Relaxed point defects in Sb4Se3S3 (Pmc21)

Each is one defect in a periodic cell, named by the atoms that it adds and removes. Nearby atoms may have rearranged, and its site needn't be the most stable one. Unless it was free, the lattice is the bulk crystal's, which may come from another functional.

One interstitial F atom (FS18Sb24Se18, atomic moments summing to 0.7 μB), loosely relaxed in r2SCAN+rVV10:
61
Lattice="0 11.4071 0 0 0 11.6107 11.7391 0 0" pbc="T T T"
Sb 0.11 0.963 0.004
Se 0.016 7.121 0.329
Se 3.864 7.103 0.337
Se 7.865 7.179 0.274
S 9.837 2.363 0.903
S 5.916 2.32 1.073
S 2 2.251 1.201
Sb 1.939 9.018 1.396
Sb 9.813 9.014 1.381
Sb 5.85 9.083 1.399
Se 3.927 10.895 2.143
Se 7.832 10.902 2.126
Se 11.712 10.868 2.211
S 9.777 5.084 3.044
S 1.955 5.07 3.054
S 5.863 5.087 3.06
Sb 0.012 3.332 3.684
Sb 3.893 3.321 3.694
Sb 7.825 3.35 3.657
S 0.01 7.821 3.976
S 3.925 7.852 3.987
S 7.837 7.857 3.994
Se 1.953 1.325 4.587
Se 5.865 1.408 4.739
Se 9.765 1.389 4.718
Sb 1.967 6.569 5.09
Sb 5.871 6.58 5.08
Sb 9.783 6.571 5.077
Sb 11.7 10.326 5.596
Sb 3.882 10.356 5.677
Sb 7.783 10.377 5.71
Se 0.014 4.307 6.121
Se 3.873 4.319 6.128
Se 7.814 4.341 6.075
S 1.904 9.156 6.775
S 5.814 9.151 6.824
S 9.74 9.163 6.782
Sb 1.913 2.251 7.073
Sb 5.858 2.378 7.146
Sb 9.767 2.358 7.137
Se 11.707 0.479 7.776
Se 3.887 0.531 7.866
Se 7.802 0.533 7.901
S 1.906 6.279 8.8
S 9.73 6.496 8.798
S 5.87 6.46 8.922
F 10.627 3.747 9.48
Sb 0.009 8.072 9.525
Sb 3.907 8.06 9.531
Sb 7.81 8.245 9.506
S 1.33 2.51 9.612
S 7.657 3.663 9.78
S 4.166 3.635 9.85
Se 1.947 10.125 10.641
Se 5.814 10.067 10.586
Se 9.816 10.102 10.598
Sb 2.066 4.599 10.728
Sb 9.6 4.878 10.745
Sb 5.909 4.932 11.017
Sb 3.918 1.092 11.6
Sb 7.865 1.064 11.587
